Relaxed structures: Fm-3m LaMg3(100) on Pm-3m ThTe(100)

1 cell of LaMg3(100) on 2 of ThTe(100), with [01-1] along [011]; the film is strained by +3.1% and +3.1% in the plane and −2.8% along its normal. The learned potential PET-MAD placed the film on the substrate, for up to three pairs of terminations. DFT then relaxed up to 6 Å on each side of the interface, with the rest of the substrate held and the rest of the film rigid, and the same atoms of each slab alone.

The interface (4 La, 12 Mg, 6 Te and 6 Th atoms), relaxed in r2SCAN+rVV10:
28
Lattice="3.852 3.852 0 -3.852 3.852 0 0 0 38.4" pbc="T T F"
Te -1.928 1.929 7.147
Te 1.924 1.929 7.147
Th -0.001 3.85 8.867
Th 3.851 3.851 8.867
Te -1.924 1.928 10.916
Te 1.928 1.928 10.916
Th 0.002 0.001 12.846
Th 0.002 3.853 12.829
Te -1.924 1.927 14.713
Te 1.927 1.927 14.713
Th -3.85 3.851 16.616
Th 0.001 3.851 16.758
Mg -1.925 1.924 18.743
Mg -1.924 5.777 18.743
La -3.85 3.851 20.535
Mg 0.001 3.849 20.555
Mg -1.924 5.776 22.358
Mg 1.927 5.775 22.358
La 0.002 3.849 24.188
Mg 0.002 7.701 24.188
Mg -1.924 5.775 26.004
Mg 1.928 5.775 26.004
Mg 0.004 3.847 27.802
La 3.849 3.853 27.759
Mg -1.92 5.774 29.568
Mg 1.925 5.774 29.57
Mg -3.848 3.852 31.164
La -0.002 3.846 31.411

The strained slab of Fm-3m LaMg3(100) alone (4 La and 12 Mg atoms), relaxed in r2SCAN+rVV10:
16
Lattice="3.852 3.852 0 -3.852 3.852 0 0 0 25.92" pbc="T T F"
Mg -1.934 5.754 6.525
Mg 1.924 5.764 6.525
Mg -0.003 3.833 8.422
La -0.007 7.685 8.491
Mg -1.932 5.758 10.28
Mg 1.92 5.76 10.28
La -0.006 3.833 12.063
Mg -0.006 7.685 12.063
Mg -1.932 5.759 13.879
Mg 1.92 5.759 13.879
La -0.01 7.688 15.634
Mg -0.004 3.831 15.677
Mg -1.927 5.758 17.443
Mg 1.917 5.758 17.445
Mg -0.003 7.688 19.038
La -0.009 3.83 19.286

The interface (4 La, 12 Mg, 6 Te and 6 Th atoms), relaxed in r2SCAN+rVV10:
28
Lattice="3.852 3.852 0 -3.852 3.852 0 0 0 38.4" pbc="T T F"
Te -1.928 1.929 7.056
Te 1.924 1.929 7.056
Th -0.001 3.85 8.776
Th 3.851 3.851 8.776
Te -1.924 1.928 10.825
Te 1.928 1.928 10.825
Th 0.001 0.002 12.722
Th 0.001 3.854 12.722
Te -1.925 1.927 14.598
Te 1.927 1.927 14.661
Th 0 0.001 16.504
Th 0.001 3.852 16.504
La 1.925 1.926 18.754
Mg -1.926 1.925 18.86
Mg -0.001 3.851 20.583
Mg 0.001 7.702 20.583
Mg 1.926 1.925 22.425
La 1.926 5.776 22.487
Mg 0 3.85 24.27
Mg 0 7.702 24.27
La -1.926 5.776 26.086
Mg 1.926 5.776 26.086
Mg 0 0 27.846
Mg 0.008 3.854 27.846
La -1.925 1.931 29.621
Mg -1.924 5.777 29.677
Mg 0.005 0.006 31.51
Mg -0.001 3.849 31.51

The strained slab of Fm-3m LaMg3(100) alone (4 La and 12 Mg atoms), relaxed in r2SCAN+rVV10:
16
Lattice="3.852 3.852 0 -3.852 3.852 0 0 0 25.92" pbc="T T F"
La -1.928 5.769 6.529
Mg 1.926 5.772 6.728
Mg 0 3.845 8.383
Mg -0.003 7.695 8.383
Mg -1.927 5.769 10.193
La 1.925 5.77 10.222
Mg 0 3.844 12.038
Mg 0 7.696 12.038
La -1.926 5.77 13.854
Mg 1.926 5.77 13.854
Mg 0.008 3.847 15.614
Mg 0 7.697 15.614
Mg -1.924 5.77 17.445
La 1.927 5.776 17.389
Mg -0.001 3.842 19.279
Mg -3.847 3.851 19.278

The interface (4 La, 12 Mg, 6 Te and 6 Th atoms), relaxed in r2SCAN+rVV10:
28
Lattice="3.852 3.852 0 -3.852 3.852 0 0 0 38.4" pbc="T T F"
Th 0 0.005 7.243
Th 0 3.857 7.243
Te -1.921 1.931 8.986
Te 1.931 1.931 8.986
Th 0.002 0.006 10.885
Th 0.002 3.858 10.885
Te -1.922 1.934 12.828
Te 1.929 1.933 12.828
Th 0.004 0.008 14.722
Th 0.005 3.861 14.758
Te -1.915 1.94 16.585
Te 1.925 1.932 16.585
La 0.02 3.883 18.535
Mg 0.026 0.05 18.865
Mg -1.91 1.967 20.554
Mg 1.959 1.97 20.554
La 0.026 0.051 22.223
Mg 0.025 3.893 22.299
Mg -1.9 1.974 24.11
Mg 1.952 1.974 24.11
Mg 0.026 0.048 25.926
La 0.026 3.899 25.926
Mg -1.9 1.975 27.686
Mg 1.96 1.977 27.686
La 0.027 0.054 29.461
Mg 0.028 3.9 29.517
Mg -1.895 1.981 31.35
Mg 1.951 1.972 31.35
